Relaxed surfaces of Nb5AlSb2 (I4/mcm)

Miller indices refer to the conventional cell with roughly a = 10.6 Å, c = 5.2 Å. A slab's termination, or an adsorbate's site, needn't be the most stable one. Unless it was free, the lattice is the bulk crystal's, which may come from another functional.

A (100) slab (4 Al, 20 Nb and 8 Sb atoms), relaxed in r2SCAN+rVV10:
32
Lattice="5.2228 0 0 0 10.5707 0 0 0 24.726" pbc="T T F"
Nb 0 0.733 7.784
Sb 0 3.513 7.833
Sb 2.611 7.058 7.833
Nb 2.611 9.838 7.784
Nb 2.611 2.169 8.853
Nb 0 8.402 8.853
Nb 1.306 5.285 9.694
Nb 3.917 5.285 9.694
Al 1.306 0 9.951
Al 3.917 0 9.951
Nb 0 2.321 10.481
Nb 2.611 8.25 10.481
Sb 2.611 3.434 11.413
Sb 0 7.136 11.413
Nb 2.611 0.749 12.204
Nb 0 9.821 12.204
Nb 0 4.536 12.522
Nb 2.611 6.035 12.522
Sb 0 1.851 13.313
Sb 2.611 8.72 13.313
Nb 2.611 2.964 14.245
Nb 0 7.607 14.245
Al 1.306 5.285 14.775
Al 3.917 5.285 14.775
Nb 1.306 0 15.032
Nb 3.917 0 15.032
Nb 0 3.116 15.873
Nb 2.611 7.454 15.873
Sb 2.611 1.773 16.893
Nb 2.611 4.553 16.942
Nb 0 6.018 16.942
Sb 0 8.798 16.893

A (110) slab (4 Al, 20 Nb and 8 Sb atoms), relaxed in r2SCAN+rVV10 with the first 11 atoms held:
32
Lattice="5.2228 0 0 2.6114 7.4746 0 0 0 28.1828" pbc="T T F"
Nb 2.611 2.191 12.232
Nb 2.611 5.284 12.232
Sb 5.223 3.737 12.348
Nb 5.223 1.105 13.318
Nb 5.223 6.37 13.318
Sb 2.611 1.221 14.865
Nb 1.306 3.737 14.865
Nb 3.917 3.737 14.865
Sb 2.611 6.254 14.865
Nb 5.223 1.105 16.411
Nb 5.223 6.37 16.411
Sb 5.223 1.248 7.226
Sb 5.223 6.226 7.226
Nb 1.343 3.737 7.629
Nb 3.879 3.737 7.629
Nb 2.611 1.112 8.851
Nb 2.611 6.363 8.851
Nb 5.223 2.169 9.997
Sb 2.611 3.737 10.021
Nb 5.223 5.306 9.997
Al 1.306 0 11.091
Al 3.917 0 11.091
Sb 5.223 3.737 17.425
Nb 2.611 2.257 17.64
Nb 2.611 5.218 17.64
Al 1.306 0 18.461
Al 3.917 0 18.461
Nb 5.223 2.018 19.667
Nb 5.223 5.456 19.667
Sb 2.611 3.737 20.243
Nb 2.611 0.766 20.619
Nb 2.611 6.709 20.619

A (101) slab (6 Al, 30 Nb and 12 Sb atoms), relaxed in r2SCAN+rVV10:
48
Lattice="7.9176 0 0 0.8613 7.8706 0 0 0 28.1467" pbc="T T F"
Sb 6.016 0.715 7.765
Nb 1.402 4.482 7.829
Al 2.105 1.88 8.04
Nb 6.836 5.789 8.165
Nb 4.587 3.172 8.32
Sb 3.821 5.894 8.255
Nb 1.406 7.429 8.648
Nb 7.556 2.791 9.066
Nb 3.754 0.356 9.658
Nb 2.747 3.566 10.288
Nb 5.584 5.116 10.414
Sb 8.371 5.173 10.391
Al 1.305 1.253 10.573
Nb 7.562 7.861 10.683
Sb 5.205 2.349 11.015
Nb 2.76 6.514 11.238
Nb 7.701 2.944 12.153
Sb 5.246 7.103 12.452
Nb 2.915 1.576 12.789
Al 0.425 0.355 12.881
Nb 4.859 4.366 12.922
Nb 7.719 5.899 13.108
Sb 2.049 4.218 13.225
Nb 5.843 1.253 13.754
Nb 2.936 6.617 14.393
Sb 6.73 3.653 14.922
Nb 1.06 1.972 15.038
Nb 3.919 3.504 15.225
Al 8.354 7.516 15.266
Nb 5.864 6.295 15.358
Sb 3.533 0.768 15.694
Nb 1.077 4.927 15.994
Nb 6.019 1.357 16.908
Sb 3.574 5.521 17.132
Nb 1.217 0.009 17.464
Al 7.474 6.618 17.574
Nb 3.195 2.755 17.733
Sb 0.408 2.698 17.756
Nb 6.032 4.304 17.858
Nb 5.025 7.514 18.489
Nb 1.223 5.079 19.081
Nb 7.373 0.442 19.499
Nb 4.191 4.698 19.826
Sb 4.958 1.977 19.892
Nb 1.943 2.082 19.981
Al 6.674 5.991 20.106
Nb 7.377 3.389 20.317
Sb 2.763 7.155 20.382

A (001) slab (8 Al, 40 Nb and 16 Sb atoms), relaxed in r2SCAN+rVV10:
64
Lattice="10.5707 0 0 0 10.5707 0 0 0 25.2255" pbc="T T F"
Al 0 0 7.496
Nb 0 5.285 7.563
Sb 8.595 3.501 8.394
Sb 1.976 7.07 8.394
Sb 3.403 1.732 8.508
Sb 7.168 8.838 8.508
Nb 0.584 2.414 8.828
Nb 9.987 8.157 8.828
Nb 8.318 0.777 8.926
Nb 5.914 2.87 8.92
Nb 2.797 4.469 8.94
Nb 7.774 6.102 8.94
Nb 4.656 7.701 8.92
Nb 2.253 9.794 8.926
Nb 5.285 0 9.757
Al 5.285 5.285 9.811
Nb 0 5.285 9.966
Al 0 0 10.074
Nb 4.494 2.999 11.201
Nb 6.076 7.572 11.201
Nb 2.311 0.778 11.271
Sb 7.024 1.756 11.329
Nb 9.765 2.314 11.293
Nb 7.6 4.524 11.26
Nb 2.97 6.046 11.26
Nb 0.806 8.257 11.293
Sb 3.547 8.814 11.329
Nb 8.26 9.792 11.271
Sb 1.721 3.511 11.406
Sb 8.85 7.06 11.406
Nb 5.285 0 12.537
Al 5.285 5.285 12.548
Al 0 0 12.677
Nb 0 5.285 12.689
Sb 3.564 1.775 13.819
Sb 7.006 8.796 13.819
Nb 6.091 2.972 13.932
Sb 8.832 3.529 13.896
Sb 1.738 7.042 13.896
Nb 4.48 7.599 13.932
Nb 8.256 0.761 13.965
Nb 0.791 2.287 14.025
Nb 2.974 4.507 13.955
Nb 7.596 6.064 13.955
Nb 9.78 8.284 14.025
Nb 2.315 9.81 13.965
Al 5.285 5.285 15.151
Nb 5.285 0 15.26
Al 0 0 15.415
Nb 0 5.285 15.469
Nb 2.488 0.817 16.285
Nb 9.942 2.416 16.306
Nb 7.538 4.509 16.3
Nb 3.032 6.062 16.3
Nb 0.629 8.155 16.306
Nb 8.082 9.754 16.285
Nb 4.701 2.872 16.398
Nb 5.869 7.699 16.398
Sb 1.882 3.553 16.718
Sb 8.688 7.018 16.718
Sb 7.261 1.785 16.832
Sb 3.309 8.786 16.832
Nb 5.285 0 17.662
Al 5.285 5.285 17.729

A (110) slab (8 Al, 40 Nb and 16 Sb atoms), relaxed in r2SCAN+rVV10:
64
Lattice="5.2228 0 0 0 14.9492 0 0 0 29.7292" pbc="T T F"
Sb 2.611 8.696 7.209
Sb 2.611 13.728 7.209
Nb 1.281 11.212 7.68
Nb 3.942 11.212 7.68
Nb 0 8.507 8.978
Nb 0 13.917 8.978
Nb 2.611 0.844 9.087
Nb 2.611 6.63 9.087
Sb 2.611 3.737 9.454
Nb 2.611 9.602 10.002
Nb 2.611 12.822 10.002
Nb 0 2.076 10.072
Nb 0 5.399 10.072
Sb 0 11.212 10.066
Al 1.296 7.506 11.206
Al 3.926 7.506 11.206
Al 1.296 14.917 11.206
Al 3.926 14.917 11.206
Nb 2.611 2.246 12.063
Nb 2.611 5.229 12.063
Sb 0 3.737 12.29
Nb 0 9.641 12.303
Sb 2.611 11.212 12.343
Nb 0 12.783 12.303
Nb 0 1.107 13.324
Nb 0 6.367 13.324
Nb 2.611 8.598 13.374
Nb 2.611 13.826 13.374
Sb 2.611 1.239 14.776
Nb 1.293 3.737 14.834
Nb 3.93 3.737 14.834
Sb 2.611 6.235 14.776
Nb 1.319 11.212 14.895
Nb 3.904 11.212 14.895
Sb 0 8.714 14.953
Sb 0 13.71 14.953
Nb 0 1.123 16.355
Nb 0 6.351 16.355
Nb 2.611 8.582 16.405
Nb 2.611 13.842 16.405
Nb 2.611 2.167 17.426
Sb 0 3.737 17.386
Nb 2.611 5.308 17.426
Sb 2.611 11.212 17.439
Nb 0 9.721 17.667
Nb 0 12.703 17.667
Al 1.315 0.032 18.523
Al 3.908 0.032 18.523
Al 1.315 7.443 18.523
Al 3.908 7.443 18.523
Nb 0 2.127 19.727
Sb 2.611 3.737 19.663
Nb 0 5.347 19.727
Nb 2.611 9.55 19.658
Nb 2.611 12.873 19.658
Sb 0 11.212 20.275
Nb 0 8.319 20.642
Nb 0 14.105 20.642
Nb 2.611 1.032 20.751
Nb 2.611 6.443 20.751
Nb 1.33 3.737 22.05
Nb 3.893 3.737 22.05
Sb 0 1.222 22.52
Sb 0 6.253 22.52
